Relaxed surfaces of K2Cu5Te5 (Cmcm)

Miller indices refer to the conventional cell with roughly a = 4.1 Å, b = 16.1 Å, c = 18.7 Å. A slab's termination, or an adsorbate's site, needn't be the most stable one. Unless it was free, the lattice is the bulk crystal's, which may come from another functional.

A (010) slab (20 Cu, 8 K and 20 Te atoms), relaxed in RPBE:
48
Lattice="4.2212 0 0 0 19.2835 0 0 0 32.6808" pbc="T T F"
K 0 2.251 8.44
K 0 7.391 8.44
Te 2.111 4.821 9.405
Te 2.111 0.296 10.275
Te 2.111 9.345 10.275
Cu 0 4.821 10.978
Te 2.111 12.908 11.226
Te 2.111 16.017 11.226
Cu 2.111 2.693 11.469
Cu 2.111 6.949 11.469
Cu 0 0.793 11.795
Cu 0 8.849 11.795
Cu 2.111 10.651 12.653
Cu 2.111 18.275 12.653
Cu 0 12.512 12.877
Cu 0 16.414 12.877
Te 0 3.194 13.027
Te 0 6.448 13.027
Cu 2.111 14.463 13.344
Te 0 10.11 14.139
Te 0 18.815 14.139
Te 0 14.463 14.883
K 2.111 2.315 16.096
K 2.111 7.327 16.096
K 2.111 11.957 16.585
K 2.111 16.969 16.585
Te 0 4.821 17.797
Te 0 0.468 18.542
Te 0 9.173 18.542
Cu 2.111 4.821 19.337
Te 0 12.836 19.654
Te 0 16.09 19.654
Cu 0 2.87 19.804
Cu 0 6.772 19.804
Cu 2.111 1.009 20.028
Cu 2.111 8.633 20.028
Cu 0 10.435 20.886
Cu 0 18.491 20.886
Cu 2.111 12.335 21.211
Cu 2.111 16.591 21.211
Te 2.111 3.266 21.455
Te 2.111 6.376 21.455
Cu 0 14.463 21.703
Te 2.111 9.938 22.406
Te 2.111 18.987 22.406
Te 2.111 14.463 23.276
K 0 11.893 24.241
K 0 17.033 24.241

A (010) slab with O added as an adsorbate (40 Cu, 16 K, 1 O and 40 Te atoms), relaxed in RPBE with the first 48 atoms held:
97
Lattice="8.4423 0 0 0 19.2835 0 0 0 32.6808" pbc="T T F"
K 0 2.251 7.19
K 4.221 2.251 7.19
K 0 7.391 7.19
K 4.221 7.391 7.19
Te 2.111 4.821 8.155
Te 6.332 4.821 8.155
Te 2.111 0.296 9.025
Te 6.332 0.296 9.025
Te 2.111 9.345 9.025
Te 6.332 9.345 9.025
Cu 0 4.821 9.728
Cu 4.221 4.821 9.728
Te 2.111 12.908 9.976
Te 6.332 12.908 9.976
Te 2.111 16.017 9.976
Te 6.332 16.017 9.976
Cu 2.111 2.693 10.219
Cu 6.332 2.693 10.219
Cu 2.111 6.949 10.219
Cu 6.332 6.949 10.219
Cu 0 0.793 10.545
Cu 4.221 0.793 10.545
Cu 0 8.849 10.545
Cu 4.221 8.849 10.545
Cu 2.111 10.651 11.403
Cu 6.332 10.651 11.403
Cu 2.111 18.275 11.403
Cu 6.332 18.275 11.403
Cu 0 12.512 11.627
Cu 4.221 12.512 11.627
Cu 0 16.414 11.627
Cu 4.221 16.414 11.627
Te 0 3.194 11.777
Te 4.221 3.194 11.777
Te 0 6.448 11.777
Te 4.221 6.448 11.777
Cu 2.111 14.463 12.094
Cu 6.332 14.463 12.094
Te 0 10.11 12.889
Te 4.221 10.11 12.889
Te 0 18.815 12.889
Te 4.221 18.815 12.889
Te 0 14.463 13.633
Te 4.221 14.463 13.633
K 2.111 2.315 14.846
K 6.332 2.315 14.846
K 2.111 7.327 14.846
K 6.332 7.327 14.846
K 2.111 16.976 15.287
K 6.332 16.974 15.267
K 2.111 12.017 15.535
K 6.332 12.004 15.497
Te 0.001 4.815 16.51
Te 4.221 4.815 16.51
Te 0.004 9.206 17.186
Te 4.217 9.206 17.186
Te 4.229 0.516 17.324
Te 8.435 0.516 17.324
Cu 2.111 4.819 18.04
Cu 6.332 4.815 18.037
Te 4.243 16.398 18.404
Te 8.42 16.398 18.404
Cu 0.002 6.815 18.477
Cu 4.219 6.815 18.477
Cu 0 2.96 18.581
Cu 4.221 2.96 18.581
Cu 2.111 8.781 18.71
Cu 6.332 8.786 18.696
Cu 2.111 1.127 18.78
Cu 6.332 1.135 18.794
Te 4.224 13.025 18.78
Te 8.439 13.025 18.78
Cu 6.332 11.708 19.502
Cu 2.111 11.751 19.543
Cu 0.004 10.164 19.677
Cu 4.217 10.164 19.677
Cu 4.244 18.69 19.738
Cu 8.419 18.69 19.738
Cu 2.111 16.755 20.043
Te 2.111 6.434 20.123
Te 6.332 6.435 20.116
Cu 6.332 16.799 20.108
Te 2.111 3.363 20.236
Te 6.332 3.37 20.243
Cu 4.343 15.004 20.589
Cu 8.321 15.004 20.589
Te 2.111 19.209 21.189
Te 6.332 19.248 21.237
Te 2.111 9.785 21.267
Te 6.332 9.755 21.257
Te 2.111 14.914 22.003
Te 6.332 15.054 22.29
K 4.27 12.209 22.586
K 8.393 12.209 22.586
K 0.071 17.503 23.448
K 4.15 17.503 23.448
O 2.111 15.947 23.674

A (010) slab with O added as an adsorbate (40 Cu, 16 K, 1 O and 40 Te atoms), relaxed in RPBE with the first 48 atoms held:
97
Lattice="8.4423 0 0 0 19.2835 0 0 0 32.6808" pbc="T T F"
K 0 2.251 7.19
K 4.221 2.251 7.19
K 0 7.391 7.19
K 4.221 7.391 7.19
Te 2.111 4.821 8.155
Te 6.332 4.821 8.155
Te 2.111 0.296 9.025
Te 6.332 0.296 9.025
Te 2.111 9.345 9.025
Te 6.332 9.345 9.025
Cu 0 4.821 9.728
Cu 4.221 4.821 9.728
Te 2.111 12.908 9.976
Te 6.332 12.908 9.976
Te 2.111 16.017 9.976
Te 6.332 16.017 9.976
Cu 2.111 2.693 10.219
Cu 6.332 2.693 10.219
Cu 2.111 6.949 10.219
Cu 6.332 6.949 10.219
Cu 0 0.793 10.545
Cu 4.221 0.793 10.545
Cu 0 8.849 10.545
Cu 4.221 8.849 10.545
Cu 2.111 10.651 11.403
Cu 6.332 10.651 11.403
Cu 2.111 18.275 11.403
Cu 6.332 18.275 11.403
Cu 0 12.512 11.627
Cu 4.221 12.512 11.627
Cu 0 16.414 11.627
Cu 4.221 16.414 11.627
Te 0 3.194 11.777
Te 4.221 3.194 11.777
Te 0 6.448 11.777
Te 4.221 6.448 11.777
Cu 2.111 14.463 12.094
Cu 6.332 14.463 12.094
Te 0 10.11 12.889
Te 4.221 10.11 12.889
Te 0 18.815 12.889
Te 4.221 18.815 12.889
Te 0 14.463 13.633
Te 4.221 14.463 13.633
K 2.111 2.315 14.846
K 6.332 2.315 14.846
K 2.111 7.327 14.846
K 6.332 7.327 14.846
K 2.111 11.955 15.339
K 6.332 11.956 15.334
K 2.111 16.979 15.338
K 6.332 16.972 15.313
Te 4.236 4.819 16.594
Te 8.428 4.819 16.594
Te 0 9.145 17.299
Te 4.221 9.145 17.299
Te 4.237 0.446 17.422
Te 8.426 0.446 17.422
Cu 2.111 4.718 18.123
Cu 6.332 4.807 18.163
Cu 2.111 1.627 18.287
Te 4.23 12.771 18.397
Te 8.434 12.771 18.397
Te 4.242 16.011 18.353
Te 8.421 16.011 18.353
Cu 4.227 6.747 18.595
Cu 8.436 6.747 18.595
Cu 4.294 2.937 18.662
Cu 8.37 2.937 18.662
Cu 2.111 8.633 18.79
Cu 6.332 8.647 18.797
Cu 6.332 1.041 18.917
Cu 4.224 10.376 19.653
Cu 8.44 10.376 19.653
Cu 4.298 18.316 19.702
Cu 8.366 18.316 19.702
Cu 2.111 16.556 19.862
Cu 2.111 12.34 19.99
Cu 6.332 12.336 19.996
Cu 6.332 16.493 20
Te 2.111 6.355 20.227
Te 2.111 3.274 20.335
Te 6.332 3.293 20.335
Te 6.332 6.407 20.262
Cu 4.254 14.425 20.43
Cu 8.41 14.425 20.43
Te 2.111 18.987 20.989
Te 2.111 9.908 21.169
Te 6.332 9.923 21.184
Te 6.332 18.914 21.22
Te 2.111 14.45 21.946
Te 6.332 14.458 22.022
O 2.111 18.554 22.896
K 0.012 11.885 22.99
K 4.21 11.885 22.99
K 0.065 17.095 23.187
K 4.156 17.095 23.187

A (010) slab (40 Cu, 16 K and 40 Te atoms), relaxed in RPBE with the first 48 atoms held:
96
Lattice="8.4423 0 0 0 19.2835 0 0 0 32.6808" pbc="T T F"
K 0 2.251 7.19
K 4.221 2.251 7.19
K 0 7.391 7.19
K 4.221 7.391 7.19
Te 2.111 4.821 8.155
Te 6.332 4.821 8.155
Te 2.111 0.296 9.025
Te 6.332 0.296 9.025
Te 2.111 9.345 9.025
Te 6.332 9.345 9.025
Cu 0 4.821 9.728
Cu 4.221 4.821 9.728
Te 2.111 12.908 9.976
Te 6.332 12.908 9.976
Te 2.111 16.017 9.976
Te 6.332 16.017 9.976
Cu 2.111 2.693 10.219
Cu 6.332 2.693 10.219
Cu 2.111 6.949 10.219
Cu 6.332 6.949 10.219
Cu 0 0.793 10.545
Cu 4.221 0.793 10.545
Cu 0 8.849 10.545
Cu 4.221 8.849 10.545
Cu 2.111 10.651 11.403
Cu 6.332 10.651 11.403
Cu 2.111 18.275 11.403
Cu 6.332 18.275 11.403
Cu 0 12.512 11.627
Cu 4.221 12.512 11.627
Cu 0 16.414 11.627
Cu 4.221 16.414 11.627
Te 0 3.194 11.777
Te 4.221 3.194 11.777
Te 0 6.448 11.777
Te 4.221 6.448 11.777
Cu 2.111 14.463 12.094
Cu 6.332 14.463 12.094
Te 0 10.11 12.889
Te 4.221 10.11 12.889
Te 0 18.815 12.889
Te 4.221 18.815 12.889
Te 0 14.463 13.633
Te 4.221 14.463 13.633
K 2.111 2.315 14.846
K 6.332 2.315 14.846
K 2.111 7.327 14.846
K 6.332 7.327 14.846
K 2.111 16.966 15.311
K 6.332 16.968 15.316
K 2.111 12.018 15.518
K 6.332 12.017 15.518
Te 0 4.821 16.492
Te 4.221 4.821 16.492
Te 0.001 9.201 17.181
Te 4.22 9.201 17.181
Te 0 0.481 17.297
Te 4.221 0.481 17.297
Cu 2.111 4.812 18.017
Cu 6.332 4.811 18.018
Cu 0 2.938 18.541
Cu 4.221 2.938 18.541
Cu 0 6.807 18.465
Cu 4.221 6.807 18.465
Te 0.001 16.301 18.463
Te 4.22 16.301 18.463
Cu 2.111 1.12 18.738
Cu 6.332 1.116 18.739
Cu 2.111 8.761 18.693
Cu 6.332 8.765 18.691
Te 0.001 12.971 18.748
Te 4.22 12.971 18.748
Cu 2.111 11.685 19.513
Cu 6.332 11.683 19.504
Cu 0 10.132 19.679
Cu 4.221 10.132 19.679
Cu 4.222 18.658 19.697
Cu 8.441 18.658 19.697
Te 2.111 6.419 20.11
Te 6.332 6.418 20.109
Cu 2.111 16.713 20.114
Cu 6.332 16.71 20.112
Te 2.111 3.349 20.203
Te 6.332 3.348 20.203
Cu 4.223 14.903 20.634
Cu 8.441 14.903 20.634
Te 2.111 19.219 21.173
Te 6.332 19.219 21.173
Te 2.111 9.731 21.26
Te 6.332 9.731 21.258
Te 2.111 14.969 22.254
Te 6.332 14.972 22.257
K 4.223 12.183 22.576
K 8.441 12.183 22.576
K 0.001 17.496 23.248
K 4.221 17.496 23.248
